Relaxed structures: amorphous W49Zn29Al22

A learned potential made each cell by melting and quenching, and DFT then relaxed it at 0 K.

A cell of the glass, with its volume free (22 Al, 49 W and 29 Zn atoms), relaxed in r2SCAN:
100
Lattice="11.5355 0 0 0 11.5355 0 0 0 11.5355" pbc="T T T"
W 5.96 3.141 0.118
Zn 6.776 7.8 0.195
W 0.954 11.302 0.324
W 2.665 1.846 0.486
W 11.396 2.292 0.535
W 8.854 2.991 0.485
Al 3.591 4.37 0.48
W 1.62 8.699 0.61
Al 9.689 0.173 0.868
Zn 5.907 10.093 0.922
W 4.131 7.813 1.026
Zn 4.853 0.756 1.264
W 5.839 5.578 1.349
Al 1.144 5.866 1.285
Al 7.253 1.01 1.579
W 10.705 7.469 1.744
W 8.599 9.261 1.702
W 8.49 5.994 1.878
Al 3.404 10.263 2.158
Al 10.711 4.446 2.332
W 1.826 3.504 2.391
Al 7.32 3.706 2.412
W 4.696 3.23 2.569
Zn 0.142 9.91 2.578
Zn 0.887 0.964 2.716
Zn 3.571 5.638 2.692
Zn 6.375 8.154 2.651
Al 9.843 2.025 2.878
W 2.283 7.951 3.104
Zn 3.334 1.143 3.349
W 5.853 10.936 3.531
Zn 8.71 11.294 3.545
W 1.153 5.643 3.909
Zn 7.13 1.913 4.027
Zn 10.18 6.373 4.051
Zn 9.867 9.083 4.103
Al 7.83 6.835 4.191
W 4.502 8.913 4.295
Al 8.85 4.172 4.549
Al 2.009 10.235 4.461
Zn 11.272 11.478 4.693
W 3.062 3.786 4.834
W 6.069 4.581 4.772
W 11.404 3.413 4.95
Al 3.776 6.396 5.018
W 7.423 9.386 5.018
Zn 4.997 1.962 5.127
W 0.469 8.034 5.207
Zn 1.864 1.478 5.439
W 9.442 1.708 5.456
Zn 4.043 11.202 5.727
Zn 6.991 0.32 5.929
W 6.042 7.317 5.89
Al 10.749 5.753 6.309
Al 1.768 5.588 6.44
W 7.147 3.018 6.515
Zn 8.028 5.59 6.531
W 9.189 7.956 6.482
Al 2.877 8.593 6.578
W 4.438 4.45 6.899
W 10.392 10.281 6.879
W 1.452 10.776 7.008
Al 5.556 9.559 7.088
W 11.339 1.261 7.195
Zn 9.828 3.633 7.276
W 3.808 1.737 7.484
W 1.653 3.159 7.668
Zn 7.912 10.121 7.748
W 0.415 7.733 7.795
Zn 8.686 1.149 7.949
W 4.669 7.061 8.028
Zn 6.144 0.328 8.331
Zn 6.602 5.131 8.43
W 3.587 10.73 8.461
Zn 0.135 5.074 8.635
Al 2.587 5.559 8.836
Zn 5.871 2.832 8.857
W 9.364 6.082 8.863
W 7.319 7.65 8.881
W 9.837 8.86 9.049
Zn 8.245 3.411 9.381
W 2.882 8.297 9.435
W 0.851 9.963 9.445
W 1.639 1.251 9.545
W 10.763 2.604 9.58
Zn 3.615 3.342 9.68
W 10.387 0.057 9.761
Al 5.397 9.157 10.024
Al 4.597 1.101 10.2
Zn 7.682 1.091 10.409
W 5.078 6.197 10.45
W 0.166 7.195 10.41
W 8.102 9.952 10.683
W 1.279 4.036 10.786
Al 7.608 5.32 10.908
Zn 2.577 6.422 11.07
W 3.311 10.531 11.083
W 10.325 5.057 11.23
Al 9.118 7.477 11.159
Al 10.649 9.458 11.524

A cell of the glass, with its volume free (22 Al, 49 W and 29 Zn atoms), relaxed in r2SCAN:
100
Lattice="11.5541 0 0 0 11.5541 0 0 0 11.5541" pbc="T T T"
Zn 7.214 3.286 0.209
W 4.497 3.35 0.307
Al 8.886 1.327 0.378
Zn 8.714 5.466 0.458
Zn 10.978 4.22 0.594
W 3.644 5.759 0.714
W 1.01 9.046 0.672
Zn 8.434 10.328 0.67
W 6.281 0.655 1.097
W 1.022 6.383 1.12
Zn 7.476 7.931 1.095
W 10.173 7.997 1.229
Al 5.015 7.855 1.571
Zn 2 3.756 1.684
W 3.844 10.497 1.836
Al 1.432 0.367 1.955
Zn 10.58 1.75 2.122
Al 10.726 10.629 2.081
W 3.807 1.626 2.192
Zn 6.241 5.234 2.152
Al 6.507 9.832 2.392
W 8.744 3.736 2.506
Zn 10.499 5.742 2.483
Zn 2.771 7.691 2.589
W 6.479 2.563 2.904
Zn 8.275 6.551 2.945
W 8.293 0.401 2.972
Zn 4.204 4.137 3.05
W 8.908 9.153 3.329
Zn 1.68 9.642 3.358
Zn 11.409 3.698 3.464
Zn 1.86 5.457 3.539
Al 5.492 0.208 3.656
Zn 0.187 7.523 3.703
Zn 4.562 6.434 3.96
W 2.135 2.564 4.104
W 4.402 9.303 4.112
W 2.899 0.124 4.364
W 11.527 0.935 4.48
Al 9.385 5.201 4.632
W 9.227 2.487 4.673
Zn 6.723 7.343 4.695
Zn 11.156 9.777 4.674
W 6.672 4.232 4.923
W 6.98 9.99 4.945
W 4.68 2.359 5.051
Al 9.305 11.206 5.441
W 7.087 1.251 5.509
W 2.565 7.37 5.514
W 9.433 7.714 5.555
Al 2.923 4.63 5.687
W 0.377 5.778 5.996
Al 0.214 3.022 6.053
W 4.896 11.226 6.229
W 2.563 9.868 6.44
Zn 5.02 8.579 6.548
Al 0.31 8.362 6.587
W 2.458 1.528 6.718
Al 7.583 5.983 6.804
Al 4.775 6.122 6.789
W 0.403 11.359 6.805
W 9.689 4.411 6.98
W 7.573 8.738 7.123
Al 9.777 1.62 7.209
W 7.373 3.139 7.295
Zn 4.583 3.733 7.364
W 7.69 11.428 7.668
Al 9.974 9.747 7.756
Zn 1.644 3.974 7.925
W 5.289 1.322 8.133
W 9.965 7.044 8.131
W 1.116 6.463 8.329
Al 3.315 8.01 8.291
W 2.785 11.375 8.663
Al 0.67 1.675 8.758
W 6.377 7.174 8.802
W 5.19 10.211 8.824
W 0.841 9.125 9.126
Al 3.301 2.669 9.347
W 8.129 5.135 9.316
Al 10.902 4.459 9.362
W 9.995 0.221 9.519
Zn 8.975 2.65 9.498
W 3.917 5.493 9.485
W 7.854 9.734 9.536
Zn 5.976 3.507 9.557
W 6.966 0.808 10.108
Al 8.519 7.424 10.489
W 11.153 6.862 10.583
Zn 2.232 7.327 10.574
Zn 4.597 7.83 10.581
Al 10.312 9.454 10.639
W 0.824 11.246 10.635
W 1.693 4.604 10.665
Zn 4.301 0.658 10.837
Al 3.136 9.837 10.773
Zn 11.247 2.147 11.022
W 6.117 5.742 11.027
W 5.866 9.936 11.369
Zn 2.156 1.925 11.512

A cell of the glass, with its volume free (22 Al, 49 W and 29 Zn atoms), relaxed in r2SCAN:
100
Lattice="11.5808 0 0 0 11.5808 0 0 0 11.5808" pbc="T T T"
W 6.06 7.939 0.032
W 3.74 3.255 0.14
W 7.811 10.35 0.206
Zn 10.39 0.306 0.271
W 1.273 4.7 0.287
Al 10.761 2.787 0.745
Al 2.687 7.147 0.761
Zn 5.641 5.124 1.032
Al 0.999 10.625 1.053
W 3.262 0.677 1.185
W 6.178 1.206 1.187
W 7.727 3.552 1.382
W 9.928 5.253 1.43
W 8.879 7.954 1.417
W 0.048 7.839 1.579
W 3.416 9.559 1.578
W 1.717 2.803 2.086
Zn 3.298 4.986 2.167
W 10.17 10.133 2.227
Zn 9.074 1.401 2.346
W 6.143 9.164 2.303
W 4.741 7.119 2.573
W 0.119 0.834 2.748
Al 4.363 2.616 2.721
W 7.431 6.301 2.677
Zn 0.846 5.569 2.75
Zn 7.731 11.077 2.918
Zn 2.225 7.676 3.255
Zn 4.813 11.455 3.252
Al 11.149 3.57 3.552
W 6.668 1.954 3.663
W 1.609 10.37 3.681
W 8.499 3.85 3.784
Al 5.806 4.676 3.801
W 10.011 6.185 3.851
Zn 2.653 1.19 4.122
W 11.431 8.337 4.185
Zn 2.355 3.821 4.333
Al 4.081 9.226 4.303
W 8.417 8.591 4.39
W 10.213 10.66 4.654
W 6.018 7.539 4.789
Zn 10.028 1.824 4.939
Al 3.621 6.272 4.981
Zn 7.895 0.064 5.269
Al 0.657 5.708 5.338
Al 7.834 5.847 5.339
Zn 0.707 0.657 5.592
Zn 5.28 0.634 5.705
Zn 5.058 3.251 5.775
Zn 7.703 2.508 6.049
Al 1.903 8.106 5.964
Zn 6.389 9.867 6.119
W 2.914 10.706 6.206
Al 10.138 7.241 6.324
W 9.703 4.393 6.36
Zn 2.633 4.146 6.629
Al 0.145 9.833 6.601
Zn 5.414 5.788 6.656
W 4.449 8.393 7.013
W 8.982 9.637 7.143
Al 10.097 0.476 7.201
Zn 3.51 1.859 7.176
Al 0.12 2.928 7.343
W 7.464 7.604 7.284
Al 7.348 0.146 7.697
Al 7.202 4.548 7.808
Zn 0.329 5.582 7.763
W 3.092 6.423 7.932
Zn 6.02 2.102 8.134
Al 1.663 0.66 8.314
W 4.485 10.987 8.302
W 8.9 2.608 8.437
W 2.015 9.346 8.385
W 4.573 4.192 8.606
Al 9.411 5.844 8.606
W 10.806 8.467 8.758
W 6.417 9.428 9.017
W 2.143 3.673 9.24
Al 5.843 6.688 9.163
W 9.058 10.947 9.527
W 10.846 1.638 9.575
Zn 0.128 10.79 9.661
W 3.98 1.502 9.914
W 11.253 4.15 9.942
W 1.568 6.47 9.893
Zn 6.496 0.451 10.034
W 8.365 8.034 9.958
W 3.953 8.484 10.03
Al 6.263 3.177 10.631
Zn 8.796 4.061 10.611
W 2.673 10.924 10.56
W 3.958 5.622 10.674
W 10.477 6.698 10.839
W 1.177 8.705 10.882
Zn 8.402 1.569 11.119
Zn 1.419 1.779 11.144
Al 10.267 9.357 11.273
Zn 5.171 10.544 11.436
Zn 7.765 5.977 11.547

A cell of the glass, with its volume free (22 Al, 49 W and 29 Zn atoms), relaxed in r2SCAN:
100
Lattice="11.5276 0 0 0 11.5276 0 0 0 11.5276" pbc="T T T"
W 0.55 0.314 0.034
Zn 6.939 4.547 0.044
W 10.928 7.065 0.468
W 5.663 2.339 0.823
W 10.118 1.815 0.851
W 5.012 6.4 0.882
W 6.734 9.3 0.947
Zn 7.619 0.544 1.244
W 11.38 4.491 1.231
W 8.452 6.284 1.158
Al 3.353 4.167 1.33
Zn 9.483 10.579 1.468
Al 1.903 6.558 1.708
Al 4.914 11.374 1.688
W 1.364 2.164 1.768
W 8.289 3.369 1.909
W 4.394 8.776 1.94
W 2.265 11.048 2.043
W 0.247 9.039 2.166
W 5.957 4.464 2.52
Zn 11.354 0.379 2.727
Al 6.566 7.297 2.837
W 9.112 8.132 2.799
W 3.822 2.057 2.901
Al 11.172 6.313 3.069
Al 6.261 1.25 3.325
W 1.601 4.268 3.307
Al 4.077 6.321 3.375
W 7.191 10.076 3.394
W 8.864 1.192 3.535
W 10.676 3.099 3.64
W 2.41 8.432 3.578
W 8.609 5.552 3.862
Zn 10.045 10.263 3.864
W 3.811 11.17 4.179
Zn 1.758 1.573 4.467
Al 1.12 10.429 4.47
Al 5.092 8.835 4.644
W 7.505 3.156 4.703
W 3.804 4.158 4.91
Al 6.117 5.458 4.947
W 1.927 6.333 4.936
W 11.199 8.045 5.009
W 7.655 7.548 5.233
Al 10.798 0.633 5.258
Zn 10.754 5.28 5.421
Zn 5.119 1.933 5.527
Al 7.367 0.518 5.708
Zn 1.029 3.643 5.785
Zn 8.896 9.796 5.828
W 9.624 2.818 6.123
W 4.534 6.938 6.426
W 2.344 8.685 6.373
Zn 4.987 11.124 6.512
Zn 7.983 5.081 6.576
W 2.375 11.375 6.599
Zn 6.678 9.371 6.845
Al 3.05 2.407 6.921
W 11.393 9.891 6.853
W 9.633 7.267 6.956
W 5.233 4.113 7.248
Al 0.59 6.485 7.245
Zn 0.257 1.391 7.28
Zn 2.732 5.122 7.268
W 7.434 2.492 7.615
Al 9.347 0.468 7.667
Zn 7.102 7.152 7.953
Zn 4.503 9.15 8.121
Zn 0.743 3.678 8.232
Al 9.822 4.548 8.207
W 6.838 0.019 8.433
W 9.14 9.334 8.477
Zn 4.025 0.096 8.825
W 2.53 7.439 8.825
W 4.808 6.171 8.87
Zn 1.955 10.01 8.917
Al 7.167 4.627 9.141
W 11.491 8.203 9.066
Al 1.771 1.116 9.21
Zn 3.091 3.591 9.215
Al 11.15 11.04 9.215
Al 5.351 2.213 9.307
W 10.431 2.135 9.574
Zn 9.369 6.59 9.657
Zn 6.775 9.262 9.705
Zn 0.51 5.653 10.035
W 8.748 11.23 10.406
W 7.785 2.138 10.543
Zn 6.804 6.904 10.568
Zn 4.757 4.229 10.741
Al 4.475 8.422 10.688
W 5.883 0 10.809
W 0.93 3.085 10.838
W 9.535 4.207 10.939
Zn 2.861 5.851 10.877
Al 8.835 8.512 11.222
Zn 10.948 9.605 11.213
Zn 3.222 10.626 11.186
W 1.765 8.407 11.292
W 3.333 1.711 11.402

A cell of the glass, with its volume free (22 Al, 49 W and 29 Zn atoms), relaxed in r2SCAN:
100
Lattice="11.5825 0 0 0 11.5825 0 0 0 11.5825" pbc="T T T"
Al 4.919 11.445 0.015
W 0.194 6.138 0.062
Zn 1.37 1.399 0.184
Al 5.838 4.414 0.292
Zn 8.815 1.223 0.393
W 9.344 5.845 0.829
W 4.597 6.942 0.829
W 8.284 8.375 0.974
Al 1.363 10.604 1.201
W 10.886 8.507 1.264
W 7.201 10.773 1.432
W 1.926 8.035 1.59
Zn 8.79 3.343 1.725
Zn 5.887 2.173 1.764
W 2.424 5.576 1.805
Al 11.545 3.972 1.864
Zn 3.359 0.804 1.958
W 6.846 6.235 1.991
W 4.275 9.685 2.001
Zn 10.3 11.374 2.203
Zn 4.816 4.651 2.636
Zn 2.647 3.11 2.654
Zn 11.479 6.432 2.774
Al 0.885 1.136 2.944
W 7.926 1.039 3.062
W 6.534 8.588 3.051
Al 5.458 0.055 3.329
Zn 9.031 7.078 3.317
Zn 10.252 2.173 3.424
Zn 4.084 7.218 3.375
Zn 9.116 9.587 3.448
Al 7.191 3.844 3.665
Zn 0.086 9.181 3.748
Zn 9.944 4.659 3.794
Zn 2.467 10.811 3.805
Zn 4.708 2.546 4.134
Zn 1.845 7.029 4.178
Al 0.953 4.54 4.41
Al 4.296 9.477 4.714
Al 6.015 6.497 4.758
Al 7.326 10.628 4.938
Zn 9.603 0.212 5.015
W 3.525 4.761 5.035
W 2.357 1.775 5.091
Zn 6.648 1.597 5.242
W 10.791 7.023 5.444
Zn 0.657 11.23 5.529
W 8.327 5.525 5.584
W 8.071 8.197 5.705
Al 11.357 2.236 5.765
W 8.785 2.979 5.848
Zn 1.344 8.785 5.999
W 5.921 4.229 6.222
W 3.867 7.309 6.303
W 10.227 9.431 6.36
W 1.528 6.234 6.648
Al 5.313 0.043 6.651
W 5.839 9.013 6.77
W 4.12 2.446 6.926
W 1.689 3.611 6.852
W 10.749 4.851 6.888
W 3.081 10.6 7.024
Zn 10.236 0.426 7.402
W 6.505 6.475 7.52
W 7.665 11.042 7.642
Al 1.592 1.126 7.671
Al 6.748 2.031 7.65
W 9.129 6.972 7.917
W 3.69 5.27 7.991
W 8.161 4.225 8.143
Al 0.643 10.218 8.077
W 0.03 7.535 8.424
W 2.686 8.48 8.444
W 11.045 2.749 8.491
Al 9.765 9.811 8.945
W 7.304 8.565 8.997
W 5.712 4.027 9.124
Al 1.034 5.013 9.1
W 4.99 10.098 9.1
W 4.69 1.121 9.19
Zn 2.671 2.925 9.23
W 8.73 1.604 9.276
W 4.843 7.218 9.552
W 10.024 5.208 9.668
W 2.499 11.289 9.855
Zn 11.338 0.426 10.018
W 7.408 10.978 10.255
W 7.327 6.315 10.495
Zn 9.781 7.737 10.46
Al 2.343 6.925 10.6
W 0.625 9.179 10.596
Zn 3.739 4.946 10.723
Al 8.168 3.782 10.849
Zn 6.523 1.878 10.917
W 10.763 3.128 10.997
W 3.366 9.227 11.143
W 3.969 2.401 11.436
Al 5.989 8.924 11.408
Zn 9.762 10.415 11.438
Al 1.673 3.8 11.552

A cell of the glass, with its volume free (22 Al, 49 W and 29 Zn atoms), relaxed in r2SCAN:
100
Lattice="11.5637 0 0 0 11.5637 0 0 0 11.5637" pbc="T T T"
W 1.568 10.484 0.006
Al 7.239 2.319 0.114
Zn 7.013 9.343 0.138
W 6.141 4.855 0.355
W 5.679 0.244 0.494
Zn 0.778 1.47 0.509
W 5.112 7.44 0.547
W 4.026 9.863 0.838
Zn 3.393 5.334 0.931
Al 2.162 7.887 0.87
W 10.679 10.704 0.978
W 4.709 2.762 1.128
Al 0.858 5.47 1.097
Zn 8.135 11.476 1.094
W 11.061 8.185 1.408
W 10.7 3.532 1.456
W 2.99 0.819 1.898
Al 8.98 5.552 1.937
Zn 8.655 9.142 2.079
Zn 9.338 1.584 2.364
W 1.599 3.251 2.439
W 6.935 7.19 2.505
Al 6.122 9.745 2.599
W 1.692 10.082 2.632
Al 6.823 3.57 2.744
Zn 5.027 5.371 2.828
W 3.926 7.839 2.937
Zn 0.142 0.877 2.961
Al 5.536 1.004 3.113
W 11.19 5.485 3.409
W 2.36 5.671 3.416
Zn 3.908 3.212 3.605
Al 10.57 9.893 3.594
Zn 0.738 7.848 3.708
Zn 8.254 11.371 3.656
Zn 9.211 3.577 3.902
W 9.436 7.4 3.939
W 3.955 10.446 4.019
W 2.333 1.062 4.37
W 7.281 5.677 4.542
W 0.408 3.2 4.723
W 5.934 7.994 4.887
Zn 7.39 1.803 4.955
W 1.035 10.44 5.095
W 2.781 8.347 5.23
Zn 5.634 3.691 5.286
Al 6.289 10.682 5.32
W 4.161 5.937 5.393
Zn 8.525 9.549 5.386
Zn 4.661 1.265 5.558
Al 1.206 5.893 5.784
W 10.151 5.152 5.851
W 2.727 3.418 5.963
W 10.985 8.389 6.009
Al 10.266 11.33 6.05
Zn 9.472 2.546 6.296
W 8.603 7.12 6.508
Zn 3.078 10.927 6.528
Al 1.076 1.276 6.673
Zn 7.577 4.357 6.799
Zn 6.235 2.18 7.322
Zn 6.051 6.522 7.254
W 4.413 8.644 7.279
Al 0.235 3.655 7.413
W 8.008 0.164 7.451
Al 4.703 4.254 7.648
Zn 1.68 8.629 7.622
Al 5.219 11.232 7.635
W 3.061 6.371 7.723
W 7.038 9.174 7.65
Zn 0.476 10.682 7.801
W 3.48 1.749 8.029
W 11.33 6.695 7.972
W 9.658 9.386 8.007
W 10.364 1.206 8.358
W 9.542 4.651 8.448
Zn 2.363 3.976 8.792
Zn 8.129 2.463 9.136
W 8.909 7.052 9.149
W 2.828 10.589 9.146
Al 6.929 4.989 9.346
W 1.229 1.429 9.409
Zn 6.07 1.004 9.518
Zn 6.144 7.583 9.586
W 3.284 8.176 9.912
W 5.248 10.031 9.949
W 8.295 11.242 9.927
Al 4.837 3.089 10.035
W 4.345 5.599 9.95
W 0.486 8.406 10.021
Zn 11.015 10.879 9.963
Al 1.611 6.008 10.078
Al 11.397 3.671 10.226
W 3.523 0.914 10.807
Al 9.487 8.985 10.855
W 10.626 6.342 10.99
Al 9.907 1.584 11.087
W 8.853 4.325 11.102
Zn 2.355 3.346 11.294
Al 7.852 6.856 11.55
